Relaxed structures from a DFT study of Al substituting for Ni at the Σ5 (310)[001] symmetric tilt grain boundary in fluorite NiSi2

They can include metastable forms and reference structures, such as a clean host or a free molecule. Learned potentials proposed many of the starting structures, and made any amorphous part.

A slab (1 Al, 55 Ni and 112 Si atoms), relaxed in r2SCAN with the first 26 atoms held:
168
Lattice="5.3861 8.5162 0 -5.3861 8.5162 0 0 0 37.64" pbc="T T F"
Ni -0.23 6.217 18.13
Ni -0.23 14.733 18.13
Si -4.056 10.479 18.212
Si 1.33 10.479 18.212
Si -1.439 10.577 18.234
Si 3.947 10.577 18.234
Si -1.525 4.531 19.101
Si -1.525 13.046 19.101
Si 1.354 4.805 19.171
Ni -2.628 8.946 19.198
Ni 2.758 8.946 19.198
Si 1.354 13.321 19.171
Ni -4.043 7.02 19.839
Si -1.496 6.996 19.829
Ni 1.343 7.019 19.839
Si 3.89 6.996 19.829
Si 0.082 2.97 19.974
Si 0.082 11.487 19.974
Ni -2.606 5.163 21.07
Ni 2.78 5.162 21.07
Si -3.947 8.991 21.174
Si 1.439 8.991 21.174
Si -1.452 9.127 21.224
Si 3.934 9.127 21.224
Ni 0.034 2.175 22.011
Ni 0.034 10.691 22.011
Si 2.556 4.211 6.507
Si 2.557 12.725 6.507
Si 1.262 2.433 7.276
Si 1.26 10.95 7.277
Si -0.971 3.223 7.651
Si -0.973 11.739 7.651
Si 0.853 4.917 8.06
Si 0.852 13.432 8.06
Ni -0.112 0.998 8.22
Ni -0.113 9.513 8.221
Si -4.031 7.881 8.911
Si -1.596 7.873 8.908
Si 1.355 7.881 8.911
Si 3.79 7.874 8.908
Ni -2.831 12.04 9.003
Ni 2.556 12.04 9.003
Ni -0.073 6.221 9.738
Ni -0.073 14.737 9.738
Si -4.155 10.376 9.834
Si -1.476 10.368 9.805
Si 1.232 10.376 9.834
Si 3.911 10.368 9.805
Si -1.465 4.527 10.548
Si -1.465 13.043 10.548
Si 1.227 4.485 10.594
Si 1.227 13.001 10.594
Ni -2.821 8.771 10.791
Ni 2.565 8.771 10.791
Si -1.446 7.045 11.4
Si 3.94 7.045 11.4
Si -4.185 7.052 11.441
Si 1.201 7.053 11.441
Ni -0.119 2.789 11.505
Ni -0.12 11.305 11.505
Ni -2.818 5.381 12.317
Ni 2.568 5.381 12.317
Si -4.179 9.619 12.386
Si -1.465 9.635 12.374
Si 1.208 9.619 12.386
Si 3.921 9.635 12.374
Si -1.482 3.673 13.128
Si 1.236 3.671 13.149
Si -1.482 12.19 13.128
Si 1.236 12.187 13.149
Ni -0.149 7.906 13.173
Ni -0.149 16.422 13.173
Si -1.507 6.244 14.02
Si 1.223 6.243 14.003
Si 3.879 6.244 14.02
Si 1.223 14.759 14.003
Ni -2.814 10.508 14.057
Ni 2.572 10.508 14.057
Ni -0.131 4.535 14.8
Ni -0.131 13.051 14.799
Si -4.181 8.797 14.866
Si -1.472 8.794 14.881
Si 1.205 8.797 14.865
Si 3.914 8.794 14.88
Si -1.453 2.859 15.702
Si 1.21 2.864 15.706
Ni -2.865 7.133 15.729
Ni 2.521 7.134 15.728
Si -1.453 11.375 15.702
Si 1.209 11.38 15.706
Ni -0.097 1.149 16.544
Si -1.499 5.408 16.482
Si 1.182 5.406 16.519
Ni -0.097 9.664 16.544
Si -1.499 13.925 16.482
Si 1.182 13.921 16.519
Ni -2.83 12.258 17.336
Ni 2.556 12.258 17.336
Si -1.475 7.994 17.391
Si 3.912 7.994 17.391
Si -4.136 7.939 17.601
Si 1.25 7.939 17.601
Si -3.996 6.662 22.081
Si 1.384 6.659 22.082
Si -1.309 6.68 22.175
Si 4.08 6.676 22.176
Si -1.337 3.987 22.715
Si 1.427 3.996 22.706
Si -1.332 12.508 22.705
Si 1.432 12.506 22.717
Ni -2.645 8.313 23.077
Ni 2.741 8.309 23.076
Ni 0.046 5.706 23.695
Si -4.003 10.026 23.748
Si 1.376 10.017 23.744
Ni 0.057 14.224 23.695
Si -1.294 10.03 23.772
Si 4.097 10.021 23.767
Si -4.013 7.408 24.645
Si 1.36 7.411 24.636
Ni -2.651 11.721 24.558
Ni 2.736 11.7 24.592
Si -1.277 7.422 24.672
Si 4.122 7.426 24.663
Si -1.295 4.862 25.379
Si 1.397 4.865 25.378
Si -1.302 13.382 25.37
Si 1.389 13.378 25.385
Ni 0.064 0.634 25.455
Ni 0.047 9.149 25.454
Si -1.308 2.299 26.3
Si 1.427 2.319 26.3
Ni -2.647 6.534 26.297
Ni 2.739 6.537 26.27
Si -1.33 10.835 26.298
Si 1.403 10.815 26.3
Ni 0.07 4.011 27.05
Si -3.961 8.292 27.13
Si -1.324 8.29 27.131
Si 1.425 8.268 27.11
Si 4.06 8.267 27.11
Ni 0.02 12.525 27.051
Si -1.292 5.682 27.962
Si 1.408 5.657 27.968
Ni 2.744 9.937 28.033
Ni -2.639 9.964 27.978
Si -1.314 14.175 27.97
Si 1.386 14.195 27.959
Ni 0.056 7.374 28.625
Ni 0.042 15.891 28.623
Si -1.274 3.244 28.726
Si 1.367 11.76 28.729
Si 1.37 3.111 28.975
Si -1.271 11.628 28.981
Ni -2.648 4.873 29.61
Ni 2.739 4.871 29.636
Si -4.039 9.044 29.733
Si -1.246 9.047 29.741
Si 1.483 8.713 29.911
Si 3.998 8.711 29.916
Ni -0.251 2.062 30.251
Ni 0.35 10.581 30.26
Si -1.162 6.472 30.448
Si 1.238 6.4 30.502
Si -1.144 14.913 30.498
Si 1.256 14.991 30.452
Al 2.743 10.91 30.778
Ni -2.645 7.991 31.106

A slab (1 Al, 55 Ni and 112 Si atoms), relaxed in r2SCAN with the first 26 atoms held:
168
Lattice="5.3861 8.5162 0 -5.3861 8.5162 0 0 0 37.64" pbc="T T F"
Ni -0.23 6.217 18.13
Ni -0.23 14.733 18.13
Si -4.056 10.479 18.212
Si 1.33 10.479 18.212
Si -1.439 10.577 18.234
Si 3.947 10.577 18.234
Si -1.525 4.531 19.101
Si -1.525 13.046 19.101
Si 1.354 4.805 19.171
Ni -2.628 8.946 19.198
Ni 2.758 8.946 19.198
Si 1.354 13.321 19.171
Ni -4.043 7.02 19.839
Si -1.496 6.996 19.829
Ni 1.343 7.019 19.839
Si 3.89 6.996 19.829
Si 0.082 2.97 19.974
Si 0.082 11.487 19.974
Ni -2.606 5.163 21.07
Ni 2.78 5.162 21.07
Si -3.947 8.991 21.174
Si 1.439 8.991 21.174
Si -1.452 9.127 21.224
Si 3.934 9.127 21.224
Ni 0.034 2.175 22.011
Ni 0.034 10.691 22.011
Si 2.555 4.208 6.507
Si 2.555 12.726 6.508
Si 1.259 2.43 7.276
Si 1.261 10.949 7.278
Si -0.973 3.222 7.651
Si -0.974 11.735 7.65
Si 0.851 4.914 8.06
Si 0.85 13.43 8.06
Ni -0.115 0.995 8.221
Ni -0.113 9.512 8.22
Si -4.032 7.879 8.911
Si -1.597 7.872 8.908
Si 1.353 7.879 8.911
Si 3.788 7.871 8.908
Ni -2.833 12.039 9.003
Ni 2.555 12.038 9.004
Ni -0.075 6.219 9.739
Ni -0.074 14.735 9.738
Si -4.156 10.374 9.833
Si -1.476 10.367 9.805
Si 1.23 10.374 9.834
Si 3.909 10.365 9.806
Si -1.466 4.525 10.549
Si -1.466 13.041 10.548
Si 1.226 4.483 10.595
Si 1.226 12.999 10.595
Ni -2.822 8.769 10.791
Ni 2.563 8.768 10.792
Si -1.448 7.044 11.4
Si 3.939 7.043 11.4
Si -4.187 7.051 11.44
Si 1.199 7.051 11.441
Ni -0.121 2.787 11.505
Ni -0.121 11.303 11.505
Ni -2.819 5.379 12.317
Ni 2.567 5.379 12.317
Si -4.179 9.618 12.386
Si -1.466 9.634 12.374
Si 1.206 9.618 12.386
Si 3.92 9.634 12.374
Si -1.483 3.672 13.128
Si 1.235 3.669 13.149
Si -1.483 12.188 13.129
Si 1.235 12.186 13.149
Ni -0.15 7.904 13.173
Ni -0.15 16.42 13.173
Si -1.508 6.243 14.02
Si 1.222 6.242 14.003
Si 3.878 6.243 14.02
Si 1.223 14.759 14.003
Ni -2.815 10.507 14.057
Ni 2.571 10.507 14.057
Ni -0.132 4.534 14.799
Ni -0.132 13.05 14.8
Si -4.181 8.796 14.866
Si -1.473 8.793 14.88
Si 1.205 8.796 14.866
Si 3.913 8.793 14.88
Si -1.454 2.859 15.702
Si 1.209 2.863 15.707
Ni -2.865 7.133 15.728
Ni 2.521 7.133 15.728
Si -1.454 11.374 15.702
Si 1.209 11.38 15.706
Ni -0.098 1.148 16.544
Si -1.499 5.408 16.482
Si 1.182 5.405 16.519
Ni -0.097 9.664 16.544
Si -1.499 13.924 16.483
Si 1.182 13.921 16.519
Ni -2.83 12.257 17.336
Ni 2.556 12.258 17.336
Si -1.475 7.994 17.391
Si 3.911 7.993 17.391
Si -4.136 7.939 17.601
Si 1.249 7.939 17.6
Si -3.999 6.662 22.081
Si 1.388 6.661 22.083
Si -1.302 6.675 22.176
Si 4.071 6.683 22.178
Si -1.333 3.994 22.71
Si 1.432 3.995 22.707
Si -1.334 12.506 22.705
Si 1.427 12.511 22.709
Ni -2.639 8.315 23.074
Ni 2.733 8.311 23.087
Ni 0.06 5.706 23.702
Si -4.008 10.022 23.741
Ni 0.045 14.225 23.69
Si -1.283 10.026 23.768
Si 1.376 10.029 23.755
Si 4.088 10.031 23.77
Si -4.025 7.413 24.624
Ni -2.647 11.714 24.564
Ni 2.732 11.725 24.573
Si -1.26 7.43 24.655
Si 1.369 7.409 24.662
Si 4.107 7.416 24.678
Ni 0.049 0.631 25.449
Si -1.294 4.868 25.379
Si 1.395 4.858 25.395
Si -1.295 13.381 25.375
Si 1.385 13.387 25.38
Ni 0.055 9.165 25.484
Si -1.319 2.321 26.29
Si 1.401 2.321 26.271
Ni -2.646 6.546 26.261
Ni 2.74 6.52 26.319
Si -1.338 10.837 26.294
Si 1.433 10.841 26.318
Ni 0.045 3.998 27.06
Si -3.976 8.26 27.106
Si -1.35 8.278 27.106
Si 1.45 8.294 27.129
Si 4.06 8.275 27.121
Ni 0.049 12.532 27.062
Si -1.306 5.665 27.942
Si 1.403 5.638 28.005
Ni -2.708 9.98 28.03
Ni 2.781 9.969 27.998
Si -1.346 14.161 28.033
Si 1.417 14.187 27.958
Ni 0.058 7.367 28.607
Ni 0.042 15.866 28.624
Si -1.262 11.73 28.753
Si 1.207 3.157 28.916
Si 1.405 11.677 28.91
Si -1.259 3.141 28.968
Ni -2.623 4.886 29.598
Si -1.194 8.94 29.6
Ni 2.674 4.762 29.721
Si 1.372 9.028 29.75
Si -4.247 9.093 29.725
Si 4.123 9.046 29.769
Ni -0.076 10.697 30.301
Si 1.147 6.45 30.486
Si -4.039 6.527 30.474
Si -1.269 6.539 30.493
Si -1.078 14.937 30.483
Al -2.573 10.85 30.829
Ni 2.747 7.876 31.062
Ni -2.689 8.309 31.053

A slab (1 Al, 55 Ni and 112 Si atoms), relaxed in r2SCAN with the first 26 atoms held:
168
Lattice="5.3861 8.5162 0 -5.3861 8.5162 0 0 0 37.64" pbc="T T F"
Ni -0.23 6.217 18.13
Ni -0.23 14.733 18.13
Si -4.056 10.479 18.212
Si 1.33 10.479 18.212
Si -1.439 10.577 18.234
Si 3.947 10.577 18.234
Si -1.525 4.531 19.101
Si -1.525 13.046 19.101
Si 1.354 4.805 19.171
Ni -2.628 8.946 19.198
Ni 2.758 8.946 19.198
Si 1.354 13.321 19.171
Ni -4.043 7.02 19.839
Si -1.496 6.996 19.829
Ni 1.343 7.019 19.839
Si 3.89 6.996 19.829
Si 0.082 2.97 19.974
Si 0.082 11.487 19.974
Ni -2.606 5.163 21.07
Ni 2.78 5.162 21.07
Si -3.947 8.991 21.174
Si 1.439 8.991 21.174
Si -1.452 9.127 21.224
Si 3.934 9.127 21.224
Ni 0.034 2.175 22.011
Ni 0.034 10.691 22.011
Si 2.455 12.633 6.529
Si 2.412 4.472 6.696
Si -3.607 10.713 7.147
Al -1.252 9.837 7.405
Si 0.619 11.491 7.469
Si -0.979 3.175 7.607
Si -1.007 13.231 8.033
Ni -0.027 1.11 8.122
Si 0.645 4.885 8.126
Si 1.45 14.04 8.165
Si 3.82 7.968 8.847
Si -1.623 7.807 8.862
Si -4.089 7.902 8.852
Si 1.355 7.949 8.915
Ni -2.81 12.017 9.005
Ni 2.459 12.086 9.008
Si 1.082 10.289 9.644
Si 3.932 10.441 9.748
Ni -0.185 14.709 9.69
Si 1.203 1.906 9.827
Ni -0.107 6.284 9.767
Si -1.486 10.344 9.877
Si -1.494 4.538 10.548
Si 1.202 4.506 10.584
Si -1.464 12.983 10.586
Si 1.185 13.015 10.636
Ni -2.861 8.701 10.733
Ni 2.61 8.835 10.768
Si -4.23 7.021 11.437
Si 1.224 7.101 11.434
Si 3.924 7.078 11.395
Ni -0.13 2.823 11.505
Si -1.462 7.037 11.463
Ni -0.13 11.267 11.503
Ni -2.845 5.371 12.335
Ni 2.579 5.38 12.28
Si -4.19 9.619 12.355
Si -1.492 9.59 12.354
Si 1.237 9.626 12.385
Si 3.923 9.665 12.373
Si -1.491 3.677 13.14
Si 1.233 3.685 13.142
Si -1.485 12.179 13.139
Ni -0.134 7.916 13.18
Si 1.227 12.162 13.151
Ni -0.154 16.425 13.16
Si -1.507 6.247 14.014
Si 1.229 6.241 13.991
Si 3.882 6.242 14.004
Ni -2.82 10.496 14.028
Si 1.215 14.767 14.021
Ni 2.581 10.506 14.075
Ni -0.127 4.542 14.796
Ni -0.137 13.046 14.796
Si -4.186 8.794 14.858
Si -1.466 8.798 14.883
Si 1.209 8.803 14.871
Si 3.918 8.792 14.879
Si -1.449 2.865 15.708
Si 1.21 2.86 15.694
Ni -2.858 7.137 15.727
Ni 2.527 7.126 15.715
Si -1.461 11.368 15.697
Si 1.212 11.382 15.712
Ni -0.094 1.147 16.543
Si -1.495 5.409 16.482
Si 1.182 5.407 16.519
Ni -0.097 9.668 16.549
Si -1.5 13.919 16.482
Si 1.181 13.923 16.518
Ni -2.833 12.253 17.331
Ni 2.557 12.263 17.339
Si -1.475 7.995 17.393
Si 3.912 7.993 17.388
Si -4.134 7.94 17.602
Si 1.25 7.935 17.595
Si -4.004 6.657 22.082
Si 1.383 6.656 22.082
Si -1.302 6.674 22.176
Si 4.085 6.674 22.176
Si -1.336 3.991 22.71
Si 1.429 3.996 22.71
Si -1.336 12.507 22.71
Si 1.43 12.513 22.71
Ni -2.645 8.306 23.074
Ni 2.741 8.305 23.074
Ni 0.05 5.702 23.705
Si -4.003 10.02 23.746
Si 1.383 10.019 23.745
Ni 0.05 14.217 23.705
Si -1.296 10.024 23.768
Si 4.091 10.023 23.768
Si -4.013 7.398 24.641
Si 1.373 7.398 24.641
Ni -2.651 11.718 24.561
Ni 2.735 11.718 24.561
Si -1.278 7.411 24.668
Si 4.108 7.412 24.668
Ni 0.055 0.621 25.443
Si -1.289 4.85 25.393
Si 1.382 4.848 25.398
Ni 0.054 9.137 25.442
Si -1.289 13.366 25.393
Si 1.382 13.364 25.398
Si -1.313 2.312 26.28
Si 1.408 2.312 26.281
Ni -2.649 6.514 26.29
Ni 2.737 6.515 26.29
Si -1.313 10.828 26.28
Si 1.408 10.829 26.28
Ni 0.044 3.987 27.087
Si -3.962 8.263 27.104
Si -1.328 8.263 27.104
Si 1.424 8.263 27.103
Si 4.058 8.264 27.104
Ni 0.045 12.503 27.088
Ni -2.643 9.938 27.925
Ni 2.744 9.939 27.925
Si -1.293 5.667 27.983
Si 1.383 5.667 27.983
Si -1.293 14.183 27.983
Si 1.383 14.183 27.983
Ni 0.045 7.408 28.638
Ni 0.044 15.924 28.639
Si -1.333 3.153 28.885
Si 1.426 3.15 28.879
Si -1.333 11.669 28.885
Si 1.426 11.667 28.88
Ni -2.649 4.888 29.62
Ni 2.737 4.887 29.619
Si -3.996 9.03 29.716
Si -1.296 9.032 29.722
Si 1.39 9.031 29.715
Si 4.09 9.032 29.722
Ni 0.049 2.179 30.317
Ni 0.049 10.696 30.318
Si -1.155 6.485 30.468
Si 1.248 6.484 30.469
Si -1.157 15.002 30.468
Si 1.246 14.999 30.469
Ni -2.648 7.992 31.141
Ni 2.738 7.995 31.141

A slab (1 Al, 55 Ni and 112 Si atoms), relaxed in r2SCAN with the first 26 atoms held:
168
Lattice="5.3861 8.5162 0 -5.3861 8.5162 0 0 0 37.64" pbc="T T F"
Ni -0.23 6.217 18.13
Ni -0.23 14.733 18.13
Si -4.056 10.479 18.212
Si 1.33 10.479 18.212
Si -1.439 10.577 18.234
Si 3.947 10.577 18.234
Si -1.525 4.531 19.101
Si -1.525 13.046 19.101
Si 1.354 4.805 19.171
Ni -2.628 8.946 19.198
Ni 2.758 8.946 19.198
Si 1.354 13.321 19.171
Ni -4.043 7.02 19.839
Si -1.496 6.996 19.829
Ni 1.343 7.019 19.839
Si 3.89 6.996 19.829
Si 0.082 2.97 19.974
Si 0.082 11.487 19.974
Ni -2.606 5.163 21.07
Ni 2.78 5.162 21.07
Si -3.947 8.991 21.174
Si 1.439 8.991 21.174
Si -1.452 9.127 21.224
Si 3.934 9.127 21.224
Ni 0.034 2.175 22.011
Ni 0.034 10.691 22.011
Si 2.494 4.55 6.646
Si 2.467 12.787 6.574
Si 1.346 2.541 7.271
Si 0.684 11.55 7.484
Si -1.004 3.291 7.615
Al -0.237 9.289 7.799
Si 0.725 4.983 8.097
Si -0.977 13.178 8.063
Ni -0.149 1.144 8.156
Si -3.472 5.781 8.307
Si -1.778 7.55 8.841
Si 3.824 7.923 8.817
Si 1.425 7.815 8.888
Si -4.232 8.001 8.884
Ni -2.842 12.073 8.998
Ni 2.535 12.144 9.047
Ni -0.116 14.694 9.627
Si 1.195 1.938 9.833
Ni -0.053 6.226 9.831
Si -1.482 10.399 9.793
Si 1.148 10.415 9.763
Si 3.914 10.457 9.795
Si -1.459 4.524 10.628
Si 1.22 4.487 10.622
Si -1.457 13.01 10.579
Si 1.199 13.036 10.643
Ni -2.87 8.707 10.663
Ni 2.573 8.832 10.732
Si -4.222 7.023 11.432
Si -1.47 7.05 11.44
Si 3.931 7.072 11.356
Ni -0.117 2.801 11.538
Si 1.232 7.105 11.466
Ni -0.145 11.313 11.519
Ni 2.595 5.391 12.296
Si -4.174 9.605 12.345
Si -1.5 9.61 12.299
Ni -2.842 5.387 12.356
Si 1.213 9.638 12.367
Si 3.909 9.651 12.363
Ni -0.16 16.421 13.138
Si -1.492 3.677 13.15
Si 1.248 3.689 13.152
Ni -0.156 7.932 13.165
Si -1.486 12.189 13.159
Si 1.22 12.183 13.164
Si 3.887 6.245 14.015
Si -1.508 6.259 14.023
Si 1.221 6.256 13.989
Ni -2.815 10.489 14.019
Si 1.207 14.77 14.026
Ni 2.568 10.507 14.056
Ni -0.124 4.549 14.796
Si -4.19 8.795 14.848
Ni -0.138 13.051 14.818
Si -1.469 8.8 14.879
Si 1.197 8.809 14.865
Si 3.914 8.796 14.866
Si -1.451 2.865 15.7
Si 1.212 2.86 15.69
Ni -2.866 7.143 15.731
Ni 2.52 7.135 15.711
Si -1.462 11.364 15.695
Si 1.21 11.378 15.711
Ni -0.098 1.148 16.534
Si -1.498 5.412 16.481
Si 1.183 5.41 16.52
Si -1.506 13.927 16.486
Si 1.184 13.925 16.526
Ni -0.099 9.667 16.551
Ni -2.833 12.253 17.328
Ni 2.56 12.26 17.335
Si -1.477 7.996 17.393
Si 3.91 7.994 17.385
Si -4.136 7.942 17.604
Si 1.25 7.938 17.597
Si -4.003 6.657 22.083
Si 1.383 6.657 22.082
Si -1.302 6.675 22.176
Si 4.084 6.674 22.176
Si -1.336 3.991 22.709
Si 1.429 3.996 22.71
Si -1.336 12.507 22.71
Si 1.429 12.512 22.71
Ni -2.646 8.306 23.075
Ni 2.74 8.306 23.074
Ni 0.05 5.702 23.704
Si -4.003 10.02 23.746
Si 1.383 10.02 23.746
Ni 0.05 14.218 23.705
Si -1.296 10.024 23.769
Si 4.09 10.024 23.768
Si -4.014 7.399 24.641
Si 1.372 7.399 24.641
Ni -2.651 11.719 24.561
Ni 2.735 11.718 24.56
Si -1.278 7.412 24.668
Si 4.108 7.412 24.668
Ni 0.054 0.622 25.443
Si 1.382 4.849 25.398
Si -1.29 4.851 25.392
Ni 0.054 9.138 25.443
Si -1.29 13.367 25.393
Si 1.382 13.365 25.398
Si -1.314 2.313 26.28
Si 1.408 2.313 26.28
Ni -2.649 6.515 26.29
Ni 2.737 6.515 26.29
Si -1.314 10.829 26.28
Si 1.408 10.829 26.28
Ni 0.044 3.988 27.087
Si -3.963 8.263 27.103
Si -1.329 8.264 27.104
Si 1.423 8.264 27.103
Si 4.057 8.264 27.104
Ni 0.044 12.504 27.087
Ni -2.643 9.939 27.925
Ni 2.743 9.94 27.924
Si -1.293 5.668 27.983
Si 1.383 5.667 27.982
Si -1.293 14.184 27.983
Si 1.383 14.184 27.983
Ni 0.045 7.408 28.638
Ni 0.044 15.924 28.638
Si -1.333 3.154 28.885
Si 1.426 3.151 28.878
Si -1.333 11.67 28.884
Si 1.426 11.668 28.879
Ni -2.649 4.889 29.62
Ni 2.737 4.888 29.619
Si -3.997 9.03 29.715
Si -1.296 9.032 29.721
Si 1.389 9.031 29.715
Si 4.09 9.033 29.721
Ni 0.049 2.18 30.316
Ni 0.049 10.696 30.316
Si -1.155 6.485 30.468
Si 1.248 6.484 30.469
Si -1.158 15.002 30.468
Si 1.245 14.999 30.469
Ni -2.649 7.993 31.139
Ni 2.738 7.996 31.14

A slab (56 Ni and 112 Si atoms), relaxed in r2SCAN with the first 26 atoms held:
168
Lattice="5.3861 8.5162 0 -5.3861 8.5162 0 0 0 37.64" pbc="T T F"
Ni -0.23 6.217 18.13
Ni -0.23 14.733 18.13
Si -4.056 10.479 18.212
Si 1.33 10.479 18.212
Si -1.439 10.577 18.234
Si 3.947 10.577 18.234
Si -1.525 4.531 19.101
Si -1.525 13.046 19.101
Si 1.354 4.805 19.171
Ni -2.628 8.946 19.198
Ni 2.758 8.946 19.198
Si 1.354 13.321 19.171
Ni -4.043 7.02 19.839
Si -1.496 6.996 19.829
Ni 1.343 7.019 19.839
Si 3.89 6.996 19.829
Si 0.082 2.97 19.974
Si 0.082 11.487 19.974
Ni -2.606 5.163 21.07
Ni 2.78 5.162 21.07
Si -3.947 8.991 21.174
Si 1.439 8.991 21.174
Si -1.452 9.127 21.224
Si 3.934 9.127 21.224
Ni 0.034 2.175 22.011
Ni 0.034 10.691 22.011
Si 2.554 4.209 6.508
Si 2.555 12.725 6.508
Si 1.26 2.43 7.277
Si 1.26 10.947 7.277
Si -0.974 3.22 7.65
Si -0.974 11.737 7.651
Si 0.85 4.914 8.06
Si 0.85 13.43 8.06
Ni -0.114 0.995 8.221
Ni -0.114 9.511 8.222
Si -4.032 7.878 8.911
Si -1.598 7.871 8.909
Si 1.354 7.878 8.911
Si 3.788 7.871 8.909
Ni -2.833 12.038 9.004
Ni 2.554 12.038 9.004
Ni -0.075 6.219 9.739
Ni -0.074 14.735 9.739
Si -4.156 10.374 9.834
Si -1.477 10.366 9.805
Si 1.23 10.374 9.834
Si 3.909 10.366 9.805
Si -1.466 4.525 10.549
Si -1.466 13.041 10.548
Si 1.225 4.483 10.595
Si 1.225 12.999 10.595
Ni -2.823 8.769 10.792
Ni 2.563 8.769 10.792
Si -1.448 7.043 11.4
Si 3.938 7.043 11.4
Si -4.187 7.051 11.441
Si 1.199 7.051 11.441
Ni -0.121 2.786 11.505
Ni -0.121 11.303 11.505
Ni -2.819 5.379 12.317
Ni 2.567 5.379 12.317
Si -4.18 9.617 12.387
Si -1.466 9.633 12.374
Si 1.206 9.617 12.386
Si 3.92 9.633 12.375
Si -1.483 3.672 13.129
Si 1.235 3.669 13.149
Si -1.483 12.188 13.129
Si 1.234 12.185 13.15
Ni -0.151 7.903 13.173
Ni -0.15 16.42 13.174
Si -1.508 6.242 14.02
Si 1.222 6.242 14.004
Si 3.878 6.242 14.021
Si 1.222 14.758 14.004
Ni -2.815 10.506 14.057
Ni 2.571 10.507 14.057
Ni -0.132 4.533 14.8
Ni -0.133 13.049 14.8
Si -4.182 8.795 14.866
Si -1.473 8.793 14.881
Si 1.204 8.796 14.866
Si 3.913 8.793 14.881
Si -1.454 2.858 15.702
Si 1.209 2.863 15.707
Ni -2.865 7.132 15.729
Ni 2.52 7.132 15.729
Si -1.454 11.374 15.702
Si 1.209 11.379 15.707
Ni -0.098 1.147 16.544
Si -1.499 5.408 16.483
Si 1.181 5.405 16.519
Ni -0.098 9.663 16.544
Si -1.499 13.924 16.483
Si 1.181 13.921 16.519
Ni -2.831 12.258 17.336
Ni 2.556 12.258 17.335
Si -1.475 7.993 17.391
Si 3.911 7.994 17.392
Si -4.136 7.938 17.601
Si 1.25 7.938 17.601
Si -4.002 6.657 22.081
Si 1.384 6.66 22.085
Si -1.303 6.674 22.175
Si 4.081 6.678 22.18
Si -1.336 3.995 22.704
Si 1.425 3.997 22.712
Si -1.331 12.509 22.712
Si 1.431 12.515 22.704
Ni -2.645 8.302 23.068
Ni 2.74 8.309 23.078
Ni 0.047 5.707 23.704
Si -3.998 10.018 23.741
Si 1.381 10.021 23.747
Ni 0.055 14.224 23.702
Si -1.3 10.021 23.764
Si 4.092 10.025 23.77
Si -4.004 7.401 24.646
Si 1.365 7.412 24.649
Ni -2.651 11.711 24.557
Ni 2.736 11.729 24.556
Si -1.287 7.414 24.674
Si 4.116 7.424 24.676
Ni 0.073 0.626 25.436
Si -1.287 4.861 25.395
Si 1.398 4.857 25.379
Ni 0.035 9.142 25.435
Si -1.304 13.375 25.372
Si 1.382 13.375 25.4
Si -1.28 2.33 26.253
Si 1.422 2.311 26.296
Ni -2.647 6.528 26.308
Ni 2.738 6.515 26.271
Si -1.326 10.827 26.295
Si 1.375 10.845 26.254
Ni 0.085 4.011 27.063
Si -3.976 8.276 27.134
Si -1.31 8.275 27.136
Si 1.429 8.27 27.109
Si 4.052 8.269 27.111
Ni 0.004 12.527 27.062
Ni 2.744 9.998 27.801
Si -1.282 5.663 27.979
Si 1.409 5.67 27.985
Ni -2.641 9.949 27.954
Si -1.316 14.188 27.987
Si 1.376 14.178 27.975
Ni 0.024 15.903 28.647
Ni 0.073 7.386 28.65
Si -1.261 3.202 28.791
Si 1.354 11.717 28.789
Si 1.413 3.139 28.949
Si -1.317 11.656 28.952
Ni -2.649 4.852 29.61
Ni 2.739 4.908 29.661
Si -4.002 9.004 29.727
Si -1.286 9.005 29.732
Si 1.383 8.733 30.191
Si 4.093 8.734 30.178
Ni 2.739 10.523 30.176
Ni -0.07 2.07 30.261
Ni 0.167 10.589 30.264
Si -1.145 6.427 30.448
Si 1.237 14.945 30.445
Si 1.243 6.411 30.548
Si -1.152 14.93 30.544
Ni -2.646 7.915 31.127
